Relaxed structures: Pm-3m ZrRh3(100) on Fm-3m Cu(100)

2 cells of ZrRh3(100) on 5 of Cu(100), with [01-1] along [01-3]; the film is strained by +1.8% and +1.8% in the plane and −1.7% along its normal. The learned potential PET-MAD placed the film on the substrate, for up to three pairs of terminations. DFT then relaxed up to 6 Å on each side of the interface, with the rest of the substrate held and the rest of the film rigid, and the same atoms of each slab alone.

The interface (35 Cu, 18 Rh and 6 Zr atoms), relaxed in r2SCAN+rVV10:
59
Lattice="2.5239 5.0479 0 -5.0479 2.5239 0 0 0 35.84" pbc="T T F"
Cu -2.524 2.523 6.858
Cu 0 2.523 6.858
Cu -2.524 5.047 6.858
Cu 0 5.047 6.858
Cu -2.524 7.57 6.858
Cu -1.263 1.261 8.576
Cu -3.787 3.784 8.576
Cu -1.263 3.784 8.576
Cu 1.261 3.784 8.576
Cu -1.263 6.308 8.576
Cu 0.001 0.001 10.354
Cu -2.523 2.525 10.354
Cu 0.001 2.525 10.354
Cu -2.523 5.049 10.354
Cu 0.001 5.049 10.354
Cu -1.262 1.262 12.108
Cu -3.786 3.786 12.108
Cu -1.262 3.786 12.108
Cu 1.262 3.786 12.108
Cu -1.262 6.31 12.108
Cu -2.521 2.519 13.891
Cu 0.002 2.523 13.886
Cu -2.529 5.045 13.89
Cu 2.522 5.043 13.87
Cu 0 5.052 13.883
Cu -1.249 3.792 15.635
Cu -1.231 1.234 15.666
Cu -3.815 3.748 15.656
Cu 1.272 3.816 15.668
Cu -1.292 6.322 15.662
Cu -2.438 2.489 17.343
Cu -2.591 4.957 17.35
Cu 0.046 2.591 17.381
Cu -0.082 5.127 17.409
Cu -2.528 7.512 17.638
Rh -0.818 1.701 19.471
Rh -3.254 3.133 19.512
Rh 0.641 4.143 19.492
Rh -1.818 5.588 19.524
Rh -1.306 3.644 21.346
Zr -3.841 4.901 21.38
Zr -0.04 6.172 21.379
Rh -2.577 7.431 21.362
Rh -0.685 1.749 23.291
Rh -3.204 3.019 23.288
Rh 0.584 4.268 23.29
Rh -1.935 5.537 23.287
Rh -1.309 3.643 25.215
Zr -3.835 4.906 25.195
Zr -0.049 6.168 25.195
Rh -2.571 7.429 25.215
Rh -0.678 1.75 27.151
Rh -3.202 3.012 27.152
Rh 0.584 4.274 27.152
Rh -1.94 5.536 27.151
Zr -3.832 4.905 28.948
Zr -0.046 6.167 28.948
Rh -1.307 3.642 29.026
Rh -2.569 7.428 29.026

The strained slab of Pm-3m ZrRh3(100) alone (18 Rh and 6 Zr atoms), relaxed in r2SCAN+rVV10:
24
Lattice="2.5239 5.0479 0 -5.0479 2.5239 0 0 0 23.04" pbc="T T F"
Rh -0.685 1.736 6.76
Rh -3.209 2.998 6.76
Rh 0.577 4.26 6.76
Rh -1.947 5.522 6.76
Rh -1.316 3.629 8.609
Zr -3.841 4.891 8.562
Zr -0.055 6.153 8.562
Rh -2.578 7.415 8.609
Rh -0.686 1.736 10.509
Rh -3.209 2.998 10.509
Rh 0.577 4.26 10.509
Rh -1.948 5.522 10.509
Rh -1.316 3.629 12.43
Zr -3.842 4.892 12.411
Zr -0.056 6.154 12.411
Rh -2.578 7.415 12.43
Rh -0.684 1.735 14.367
Rh -3.209 2.998 14.367
Rh 0.577 4.259 14.367
Rh -1.946 5.521 14.367
Rh -1.314 3.628 16.241
Zr -3.839 4.89 16.164
Zr -0.053 6.152 16.164
Rh -2.575 7.414 16.241

The interface (35 Cu, 18 Rh and 6 Zr atoms), relaxed in r2SCAN+rVV10:
59
Lattice="2.5239 5.0479 0 -5.0479 2.5239 0 0 0 35.84" pbc="T T F"
Cu -2.524 2.523 6.81
Cu 0 2.523 6.81
Cu -2.524 5.047 6.81
Cu 0 5.047 6.81
Cu -2.524 7.57 6.81
Cu -1.263 1.261 8.528
Cu -3.787 3.784 8.528
Cu -1.263 3.784 8.528
Cu 1.261 3.784 8.528
Cu -1.263 6.308 8.528
Cu 0.001 0.001 10.305
Cu -2.523 2.525 10.305
Cu 0.001 2.525 10.305
Cu -2.523 5.049 10.305
Cu 0.001 5.049 10.305
Cu -1.262 1.262 12.059
Cu -3.786 3.786 12.059
Cu -1.262 3.786 12.059
Cu 1.262 3.786 12.059
Cu -1.262 6.31 12.059
Cu 0.004 0.01 13.846
Cu -2.532 2.514 13.841
Cu 0.002 2.529 13.842
Cu -2.521 5.044 13.817
Cu 0 5.04 13.846
Cu -1.271 1.275 15.601
Cu -3.755 3.818 15.603
Cu -1.286 3.774 15.62
Cu 1.296 3.779 15.61
Cu -1.291 6.269 15.605
Cu 0.035 0.097 17.326
Cu 0.058 4.989 17.333
Cu -2.627 2.428 17.375
Cu -0.023 2.576 17.357
Cu -2.486 5.018 17.546
Rh -4.218 4.15 19.487
Rh -0.627 5.731 19.55
Zr -1.653 3.137 19.703
Zr 1.841 4.256 19.695
Rh -1.16 1.17 21.474
Rh -3.693 2.434 21.527
Rh 0.097 3.69 21.516
Rh -2.436 4.955 21.518
Zr -1.814 3.051 23.449
Zr 2.003 4.336 23.45
Rh 0.721 1.807 23.458
Rh -0.532 5.58 23.457
Rh -1.168 1.17 25.36
Rh -3.692 2.431 25.36
Rh 0.094 3.693 25.36
Rh -2.43 4.956 25.36
Rh 0.726 1.8 27.308
Zr -1.797 3.065 27.279
Zr 1.989 4.327 27.279
Rh -0.536 5.586 27.308
Rh -1.167 1.169 29.077
Rh -3.687 2.426 29.077
Rh 0.099 3.688 29.077
Rh -2.429 4.955 29.077

The strained slab of Pm-3m ZrRh3(100) alone (18 Rh and 6 Zr atoms), relaxed in r2SCAN+rVV10:
24
Lattice="2.5239 5.0479 0 -5.0479 2.5239 0 0 0 23.04" pbc="T T F"
Rh 0.728 1.791 6.802
Rh -0.534 5.577 6.802
Zr -1.796 3.053 6.852
Zr 1.99 4.315 6.852
Rh -1.165 1.16 8.666
Rh -3.689 2.422 8.666
Rh 0.097 3.684 8.666
Rh -2.426 4.946 8.666
Rh 0.728 1.791 10.634
Zr -1.796 3.053 10.605
Zr 1.99 4.315 10.605
Rh -0.534 5.577 10.634
Rh -1.165 1.161 12.523
Rh -3.689 2.421 12.523
Rh 0.097 3.683 12.523
Rh -2.427 4.947 12.523
Zr -1.795 3.056 14.441
Zr 1.991 4.318 14.441
Rh 0.728 1.791 14.471
Rh -0.534 5.577 14.471
Rh -1.165 1.16 16.24
Rh -3.684 2.417 16.24
Rh 0.101 3.679 16.24
Rh -2.426 4.946 16.24
